Relaxed structures: I4/m Ti5Se4(100) on F-43m BeS(110)

1 cell of Ti5Se4(100) on 2 of BeS(110), with [001] along [1-10]; the film is strained by +0.7% and −1.3% in the plane and +0.1% along its normal. The learned potential PET-MAD placed the film on the substrate, for up to three pairs of terminations. DFT then relaxed up to 6 Å on each side of the interface, with the rest of the substrate held and the rest of the film rigid, and the same atoms of each slab alone.

The interface (22 Be, 22 S, 12 Se and 15 Ti atoms), relaxed in r2SCAN+rVV10:
71
Lattice="3.4399 0 0 0 9.7294 0 0 0 48" pbc="T T F"
S 1.717 3.59 7.215
S 1.717 8.455 7.215
Be 3.438 4.526 7.706
Be 3.438 9.39 7.706
S 0.002 1.22 9.023
Be 1.722 2.434 8.965
S 0.002 6.085 9.023
Be 1.722 7.299 8.965
S 1.72 3.641 10.721
S 1.72 8.506 10.721
Be 0.001 4.861 10.751
Be 0.001 9.726 10.751
S 0 1.216 12.444
Be 1.72 2.432 12.444
S 0 6.081 12.444
Be 1.72 7.297 12.444
Be 0 0 14.164
S 1.72 3.649 14.164
Be 0 4.865 14.164
S 1.72 8.513 14.164
S 0 1.216 15.884
Be 1.72 2.432 15.884
S 0 6.081 15.884
Be 1.72 7.297 15.884
Be 0 0 17.604
S 1.72 3.649 17.604
Be 0 4.865 17.604
S 1.72 8.513 17.604
S 0 1.216 19.324
Be 1.72 2.432 19.324
S 0 6.081 19.324
Be 1.72 7.297 19.324
S 1.72 3.665 21.03
Be 0 4.886 21.042
Be 0 9.705 21.006
S 1.72 8.499 21.064
S 0 1.227 22.693
Be 1.72 2.421 22.724
S 0 6.103 22.769
Be 1.72 7.32 22.853
Be 0 9.544 24.132
Be 0 4.698 24.334
S 1.72 3.535 24.446
S 1.72 8.62 24.632
Se 0 6.096 26.098
Ti 1.72 4.321 26.859
Ti 1.72 7.436 27.375
Se 0.001 2.912 28.097
Ti 0.001 5.586 28.629
Se 0.001 8.29 29.09
Ti 1.72 3.671 29.906
Ti 1.72 6.872 30.442
Se 1.72 1.281 30.81
Se 0.001 5.051 31.246
Ti 0.001 9.197 31.522
Ti 0.001 2.617 32.18
Se 1.72 7.823 32.86
Ti 1.721 0.73 33.422
Se 1.721 3.364 33.983
Ti 3.438 8.571 34.662
Ti 0.001 1.972 35.31
Se 0.001 6.156 35.589
Se 1.718 0.161 36.046
Ti 1.722 4.322 36.365
Ti 1.721 7.505 36.99
Se 0.001 2.894 37.705
Ti 0.003 5.585 38.199
Se 0.002 8.227 38.823
Ti 1.722 3.873 39.34
Ti 1.72 6.69 39.946
Se 0.002 5.031 40.872

The strained slab of I4/m Ti5Se4(100) alone (12 Se and 15 Ti atoms), relaxed in r2SCAN+rVV10:
27
Lattice="3.4399 0 0 0 9.7294 0 0 0 28" pbc="T T F"
Se 0.001 6.206 6.545
Ti 1.72 4.524 7.433
Ti 1.72 7.374 8.076
Se 0.001 3.008 8.582
Ti 0.001 5.649 9.194
Se 0 8.344 9.71
Ti 1.72 3.698 10.418
Ti 1.72 6.907 11.03
Se 1.72 1.324 11.383
Se 0.001 5.064 11.796
Ti 3.439 9.248 12.123
Ti 0 2.656 12.758
Se 1.719 7.863 13.438
Ti 1.72 0.77 14
Se 1.72 3.404 14.561
Ti 3.437 8.611 15.24
Ti 0 2.011 15.887
Se 3.439 6.196 16.167
Se 1.717 0.201 16.624
Ti 1.721 4.362 16.943
Ti 1.72 7.545 17.568
Se 0 2.933 18.283
Ti 0.002 5.624 18.777
Se 0.001 8.266 19.401
Ti 1.721 3.912 19.918
Ti 1.719 6.73 20.524
Se 0.001 5.071 21.45
